Relaxed crystal structures

Li2BaGeS4 (I-42m), relaxed in r2SCANh:
{"group": "I-42m", "cell": {"a": 6.657, "c": 8.136}, "sites": [["Li", "4d", 0, 0.5, 0.25], ["Ba", "2a", 0, 0, 0], ["Ge", "2b", 0, 0, 0.5], ["S", "8i", 0.1913, 0.1913, 0.3416]]}

BaZnGe2S6 (P1), relaxed in r2SCANh:
{"group": "P1", "cell": {"a": 6.323, "b": 6.384, "c": 6.18, "alpha": 97.94, "beta": 101.5, "gamma": 101.47}, "sites": [["Ba", "1a", 0, 0, 0], ["Zn", "1a", 0.184, 0.5984, 0.4788], ["Ge", "1a", 0.4441, 0.1765, 0.6281], ["Ge", "1a", 0.5915, 0.4686, 0.2026], ["S", "1a", 0.1194, 0.2516, 0.5678], ["S", "1a", 0.2658, 0.5392, 0.1284], ["S", "1a", 0.5548, 0.1401, 0.3045], ["S", "1a", 0.427, 0.8735, 0.7577], ["S", "1a", 0.7206, 0.4142, 0.8873], ["S", "1a", 0.86, 0.7287, 0.4139]]}

BaGe2S5 (C2), relaxed in r2SCANh:
{"group": "C2", "cell": {"a": 10.382, "b": 5.444, "c": 7.24, "beta": 95.83}, "sites": [["Ba", "2a", 0, 0, 0], ["Ge", "4c", 0.1634, 0.6438, 0.597], ["S", "4c", 0.1613, 0.4928, 0.8687], ["S", "4c", 0.3254, -0.0871, 0.6527], ["S", "2b", 0, 0.8986, 0.5]]}

BaBeGe2S6 (P1), relaxed in r2SCANh:
{"group": "P1", "cell": {"a": 6.22, "b": 6.155, "c": 6.172, "alpha": 100.54, "beta": 101.04, "gamma": 99.63}, "sites": [["Ba", "1a", 0, 0, 0], ["Be", "1a", 0.1812, 0.6101, 0.47], ["Ge", "1a", 0.4367, 0.1866, 0.6199], ["Ge", "1a", 0.5961, 0.4816, 0.2128], ["S", "1a", 0.1222, 0.298, 0.5658], ["S", "1a", 0.2665, 0.5653, 0.1552], ["S", "1a", 0.5534, 0.1392, 0.2952], ["S", "1a", 0.4043, 0.8681, 0.7325], ["S", "1a", 0.7202, 0.4199, 0.8899], ["S", "1a", 0.8809, 0.7361, 0.4289]]}

BaGe2S5 (P31m), relaxed in r2SCANh:
{"group": "P31m", "cell": {"a": 6.077, "c": 6.209}, "sites": [["Ba", "1a", 0, 0, 0.5], ["Ge", "2b", "1/3", "2/3", 0.144], ["S", "2b", "1/3", "2/3", 0.4836], ["S", "3c", 0.3293, 0, -0.0083]]}

BaGe2SeS4 (C2), relaxed in r2SCANh:
{"group": "C2", "cell": {"a": 10.622, "b": 5.463, "c": 7.256, "beta": 95.06}, "sites": [["Ba", "2a", 0, 0, 0], ["Ge", "4c", 0.1657, 0.6424, 0.5992], ["S", "4c", 0.1606, 0.4916, 0.8698], ["S", "4c", 0.3232, 0.9139, 0.6516], ["Se", "2b", 0, 0.9168, 0.5]]}

BaGe2Se2S3 (C2), relaxed in r2SCANh:
{"group": "C2", "cell": {"a": 10.437, "b": 5.586, "c": 7.463, "beta": 95.24}, "sites": [["Ba", "2a", 0, 0, 0], ["Ge", "4c", 0.1641, 0.6585, 0.5907], ["Se", "4c", 0.1644, 0.4984, 0.8709], ["S", "4c", 0.3237, -0.0759, 0.6471], ["S", "2b", 0, 0.9045, 0.5]]}

BaBeGe2S6 (C2), relaxed in r2SCANh:
{"group": "C2", "cell": {"a": 10.897, "b": 5.054, "c": 8.427, "beta": 100.98}, "sites": [["Ba", "2a", 0, 0, 0], ["Be", "2b", 0, 0.6256, 0.5], ["Ge", "4c", 0.2839, 0.6658, 0.3457], ["S", "4c", 0.2001, 0.4857, 0.1243], ["S", "4c", 0.4319, -0.0803, 0.2927], ["S", "4c", 0.1328, -0.0966, 0.4336]]}

BaBeGe2S6 (C2), relaxed in r2SCANh:
{"group": "C2", "cell": {"a": 15.967, "b": 5.262, "c": 6.683, "beta": 108.22}, "sites": [["Ba", "2b", 0, 0.27, 0.5], ["Be", "2a", 0, -0.0245, 0], ["Ge", "4c", 0.1757, -0.0408, 0.0079], ["S", "4c", 0.1104, 0.1875, 0.1847], ["S", "4c", 0.058, 0.7726, 0.7972], ["S", "4c", 0.276, 0.6971, 0.2134]]}
